Relaxed surfaces of MnBeB3 (P21/m)

Miller indices refer to the conventional cell with roughly a = 4.8 Å, b = 2.8 Å, c = 5.6 Å, beta = 85.9°. A slab's termination, or an adsorbate's site, needn't be the most stable one. Unless it was free, the lattice is the bulk crystal's, which may come from another functional.

A (11-1) slab (30 B, 10 Be and 10 Mn atoms), relaxed in r2SCAN:
50
Lattice="5.5518 0 0 -1.0937 6.2052 0 0 0 25.5129" pbc="T T F"
B 2.901 4.727 7.964
B 0.703 2.889 8.072
B 5.18 1.62 8.247
B 3.47 1.731 8.16
B 3.337 0.027 8.346
Be 0.874 4.8 8.278
B 2.354 3.156 8.44
Mn 4.411 3.502 8.433
Be 4.359 5.872 8.751
Mn 1.62 1.249 8.862
Be 3.693 0.979 10.022
B -0.506 4.381 10.03
Mn 2.784 4.815 10.066
B 0.821 5.74 10.11
B 2.1 2.824 10.393
B 1.763 1.164 10.873
B 0.994 4.247 10.896
B 3.777 3.444 11.024
Mn 0.047 2.43 11.119
Be 4.8 0.3 11.542
Be 3.342 1.876 11.832
B 3.41 4.826 12.105
Mn 1.504 5.878 12.183
B 0.898 0.841 12.348
B 0.696 3.898 12.646
B -0.549 5.404 12.867
B 0.343 2.257 13.165
Mn 4.195 3.425 13.329
B 2.289 4.476 13.408
Be 3.451 1.221 13.681
Be 1.992 2.797 13.971
Mn 1.194 0.668 14.394
B 1.921 5.859 14.489
B 5.03 1.933 14.64
B -0.847 5.056 14.617
B 4.692 0.273 15.12
B 4.878 3.563 15.403
Mn 2.915 4.487 15.447
Be 3.099 2.118 15.491
B 0.653 4.922 15.482
Mn 5.172 1.848 16.651
Be 1.339 3.43 16.761
Mn 1.288 5.8 17.08
B 3.344 6.146 17.073
B 3.455 3.071 17.166
Be -0.727 4.503 17.235
B 1.612 1.478 17.266
B 0.537 0.208 17.44
B 3.322 1.367 17.353
B 2.797 4.576 17.548

A (101) slab (18 B, 6 Be and 6 Mn atoms), relaxed in r2SCAN with the first 10 atoms held:
30
Lattice="2.8246 0 0 0 7.1243 0 0 0 24.3116" pbc="T T F"
Be 2.118 0.725 10.937
B 0.706 4.218 10.909
Be 0.706 6.399 11.134
B 2.118 2.907 11.163
B 0.706 5.209 12.439
B 2.118 1.778 12.533
Mn 0.706 3.26 12.849
Mn 2.118 6.804 12.992
B 0.706 1.161 13.308
B 2.118 4.854 13.402
Be 2.118 5.08 6.951
Be 0.706 3.309 7.094
B 0.706 1.1 7.334
B 2.118 7.104 7.502
B 0.706 2.272 8.598
B 2.118 5.908 8.669
Mn 0.706 0.294 9.155
Mn 2.118 3.839 9.198
B 0.706 5.324 9.524
B 2.118 1.9 9.609
B 0.706 7.078 14.516
Be 2.118 3.666 14.842
B 2.118 5.94 14.871
Be 0.706 1.908 15.282
B 2.118 5.041 16.394
Mn 0.706 6.565 16.408
Mn 2.118 2.97 16.926
B 2.118 0.842 17.004
B 0.706 4.463 16.992
B 0.706 1.52 17.257

A (110) slab (30 B, 10 Be and 10 Mn atoms), relaxed in r2SCAN:
50
Lattice="5.5518 0 0 0.3433 5.6218 0 0 0 25.1328" pbc="T T F"
Be 2.483 4.991 7.119
B 4.578 0.452 7.204
B 2.169 3.244 7.411
B 4.927 2.064 7.505
Mn 0.279 4.122 7.755
Be 0.758 0.573 7.908
Mn 2.978 1.42 7.854
B 3.8 3.347 7.998
B 1.02 2.304 8.08
B 4.074 5.067 8.216
B 3.19 0.439 9.574
B 0.759 3.248 9.616
Be 0.953 5.031 9.675
B 3.554 2.174 9.765
Mn 4.354 4.172 10.119
Mn 1.491 1.462 10.189
Be 4.804 0.661 10.6
B 5.138 2.395 10.603
B 2.336 3.388 10.574
B 2.6 5.121 10.678
B 1.785 0.543 11.987
B 2.128 2.281 12.133
B 4.878 3.318 12.07
Be 5.138 5.055 12.197
Mn 2.937 4.247 12.529
Mn 5.636 1.55 12.604
Be 3.435 0.742 12.936
B 0.893 3.517 13
B 3.695 2.479 13.062
B 1.236 5.254 13.146
B 0.421 0.676 14.455
B 3.435 3.403 14.53
Be 3.768 5.137 14.532
B 0.685 2.409 14.559
Mn 1.53 4.335 14.943
Mn 4.219 1.625 15.014
B 5.019 3.623 15.368
Be 2.068 0.766 15.458
B 2.262 2.549 15.517
B 5.383 5.359 15.559
B 4.499 0.731 16.917
B 4.773 2.451 17.135
B 2.001 3.493 17.053
Be 2.263 5.224 17.225
Mn 5.595 4.377 17.278
Mn 2.742 1.675 17.378
B 3.646 3.734 17.628
B 0.852 2.553 17.722
B 3.995 5.346 17.929
Be 0.538 0.806 18.014

A (111) slab (30 B, 10 Be and 10 Mn atoms), relaxed in r2SCAN with the first 17 atoms held:
50
Lattice="5.5518 0 0 1.7803 6.0441 0 0 0 25.4255" pbc="T T F"
B 3.764 3.856 10.683
B 3.235 0.65 10.839
B 4.098 5.394 11.505
B 3.568 2.188 11.661
Be 4.876 0.433 11.796
Mn 1.518 1.325 11.78
B 6.316 3.153 12.026
B 5.131 1.995 12.578
Mn 4.378 3.823 12.824
Be 6.571 4.715 12.808
B 2.327 2.959 12.943
B 3.578 5.798 13.099
B 2.661 4.497 13.765
B 2.131 1.291 13.921
Mn 5.632 0.428 14.04
Be 5.219 5.58 14.056
B 4.879 2.256 14.286
Mn 4.493 3.216 7.417
B 6.278 3.994 7.367
B 3.499 4.84 7.772
Be 0.984 2.142 7.903
B 2.348 3.645 7.897
B 5.164 4.916 8.336
Mn 1.714 5.579 8.38
B 4.695 1.598 8.495
Be 2.008 0.364 8.586
B 3.792 0.321 9.191
Mn 2.913 2.2 9.504
B 4.971 3.096 9.457
B 2.186 4.033 9.693
Be 0.542 1.243 9.762
B 1.01 2.886 10.308
Mn 5.815 4.725 10.591
Be 2.437 5.509 10.626
B 3.686 1.138 14.927
Be 5.824 3.74 15.014
B 0.912 1.929 15.109
Mn 2.812 2.935 15.064
B 2.088 4.874 15.351
Be 4.028 4.739 15.861
B 0.73 0.347 16.136
Mn 5.976 5.633 16.247
B 2.353 0.342 16.739
B 1.556 3.929 16.651
B 3.557 1.475 16.926
Mn 1.275 2.081 17.114
B 5.469 3.847 17.201
B 5.188 0.888 17.373
Be 3.294 3.279 17.36
B 4.9 2.416 17.754

A (111) slab (60 B, 20 Be and 20 Mn atoms), relaxed in r2SCAN:
100
Lattice="6.3009 0 0 -3.1374 10.6512 0 0 0 26.2474" pbc="T T F"
B -0.198 10.514 7.715
B 4.324 0.563 8.102
B 1.4 0.045 8.214
Mn 2.781 1.834 8.275
B 2.393 5.776 8.252
Mn 1.197 7.378 8.267
Be -0.654 8.759 8.252
B 1.125 9.511 8.533
B 4.08 3.368 8.672
B 2.586 4.148 8.717
Be 0.64 5.15 8.871
B -0.536 6.819 8.858
B 2.636 8.736 8.877
B 1.027 1.467 9.027
Mn 5.87 0.034 9.245
Mn 4.213 5.345 9.188
B 4.488 1.785 9.314
B 2.932 7.079 9.256
Be -0.714 3.752 9.814
B -1.828 7.303 9.893
B -0.256 1.909 9.997
Be -1.954 9.402 9.987
B 2.88 1.464 10.295
Mn 1.423 3.091 10.317
B 1.323 6.778 10.273
Mn -0.089 8.354 10.403
B 2.897 4.409 10.54
B 1.319 9.74 10.522
Be -0.444 5.924 10.726
Be 1.15 0.715 10.905
B 1.351 5.202 11.025
B -0.229 10.516 11.019
Mn 4.624 1.095 11.416
Mn 3.058 6.418 11.399
B 3.201 2.838 11.526
Be 4.406 4.632 11.492
B 1.66 8.161 11.543
Be 2.846 9.949 11.49
B -0.01 2.424 11.642
B -1.57 7.714 11.616
B 4.766 2.954 12.317
B 3.207 8.269 12.301
B 1.543 2.543 12.502
B -0.02 7.832 12.513
Mn 0.106 4.278 12.566
Mn -1.455 9.591 12.579
Be -1.355 6.189 12.734
B 3.226 0.154 12.767
Be 0.191 0.897 12.772
B 1.658 5.484 12.757
Be 4.843 0.228 13.475
B 1.808 0.971 13.48
Be 3.253 5.587 13.513
B 0.239 6.292 13.491
Mn 3.352 2.186 13.669
B 1.918 3.944 13.735
Mn 1.791 7.499 13.682
B 0.354 9.233 13.746
B 4.991 3.507 13.946
B 3.432 8.823 13.93
B 3.467 4.062 14.631
B 1.908 9.353 14.606
B 0.237 3.616 14.705
B -1.304 8.938 14.721
Mn 0.411 0.03 14.831
Be 5.352 1.827 14.758
Mn -1.16 5.359 14.848
Be 3.792 7.144 14.756
B 2.126 1.26 15.228
B 0.547 6.574 15.223
Be 3.884 0.41 15.342
Be 2.342 5.852 15.521
B 0.579 2.036 15.725
B -1 7.367 15.708
Mn 1.986 3.423 15.844
Mn 0.475 8.685 15.93
B 0.574 4.999 15.974
B -0.982 10.312 15.952
Be 3.851 2.375 16.261
B 2.153 9.868 16.251
B 3.725 4.473 16.354
Be 2.612 8.024 16.433
B -2.591 9.991 16.934
Mn 5.465 1.091 17.003
B -1.035 4.698 16.991
Mn 3.985 6.431 17.059
B 0.871 10.309 17.22
B -0.739 3.04 17.37
B 2.433 4.958 17.39
Be 1.258 6.627 17.377
B -0.688 7.628 17.531
B -2.183 8.409 17.575
B 0.772 2.265 17.714
B 3.635 1.08 18.033
Be 2.551 3.017 17.996
Mn 0.7 4.398 17.98
B -0.496 6.001 17.996
Mn -0.884 9.942 17.973
B 0.711 0.563 18.146
B 2.095 1.262 18.533

A (001) slab (54 B, 18 Be and 18 Mn atoms), relaxed in r2SCAN with the first 45 atoms held:
90
Lattice="4.7796 0 0 0 8.4737 0 0 0 31.1345" pbc="T T F"
Be 0.368 0.706 11.644
Be 0.368 3.531 11.644
Be 0.368 6.355 11.644
B 2.274 0.706 11.795
B 2.274 3.531 11.795
B 2.274 6.355 11.795
B 2.505 2.118 12.758
B 2.505 4.943 12.758
B 2.505 7.768 12.758
Be 4.411 2.118 12.909
Be 4.411 4.943 12.909
Be 4.411 7.768 12.909
Mn 1.345 0.706 13.732
Mn 1.345 3.531 13.732
Mn 1.345 6.355 13.732
B 2.892 2.118 14.491
B 2.892 4.943 14.491
B 2.892 7.768 14.491
B 4.708 2.118 14.649
B 4.708 4.943 14.649
B 4.708 7.768 14.649
B 0.47 0.706 15.522
B 0.47 3.531 15.522
B 0.47 6.355 15.522
B 2.286 0.706 15.681
B 2.286 3.531 15.681
B 2.286 6.355 15.681
Mn 3.833 2.118 16.439
Mn 3.833 4.943 16.439
Mn 3.833 7.768 16.439
Be 0.767 0.706 17.263
Be 0.767 3.531 17.263
Be 0.767 6.355 17.263
B 2.673 0.706 17.413
B 2.673 3.531 17.413
B 2.673 6.355 17.413
B 2.904 2.118 18.376
B 2.904 4.943 18.376
B 2.904 7.768 18.376
Be 0.031 2.118 18.527
Be 0.031 4.943 18.527
Be 0.031 7.768 18.527
Mn 1.744 0.706 19.35
Mn 1.744 3.531 19.35
Mn 1.744 6.355 19.35
Be 4.443 2.118 6.947
B 2.407 2.118 7.277
Be 3.314 0.403 7.581
Be 3.314 3.834 7.581
Mn 0.99 0.718 8.2
Mn 0.99 3.519 8.2
Mn 1.024 6.355 8.207
B 4.292 2.118 8.923
B 4.314 4.946 8.876
B 4.314 7.764 8.876
B 2.389 2.118 9.049
B 2.391 4.943 8.999
B 2.391 7.767 8.999
B 0.019 6.355 9.841
B 0.028 0.693 9.885
B 0.028 3.543 9.885
B 1.85 0.699 10.121
B 1.85 3.538 10.121
B 1.879 6.355 10.106
Mn 3.422 2.118 10.825
Mn 3.42 4.936 10.812
Mn 3.42 7.775 10.812
B 3.341 2.118 20.04
B 3.321 4.93 20.065
B 3.321 7.78 20.065
B 0.382 2.118 20.266
B 0.353 4.935 20.298
B 0.353 7.776 20.298
B 2.744 6.355 21.12
B 0.914 0.711 21.24
B 2.757 0.722 21.151
B 0.914 3.526 21.24
B 2.757 3.515 21.151
B 0.884 6.355 21.229
Mn 4.202 2.118 21.973
Mn 4.148 4.942 22.036
Mn 4.148 7.769 22.036
B 2.921 0.918 22.901
B 2.921 3.319 22.901
B 2.816 6.355 22.871
Be 0.872 0.843 23.187
Be 0.872 3.394 23.187
B 2.269 4.787 23.203
Be 0.975 6.355 23.189
B 2.269 7.924 23.203
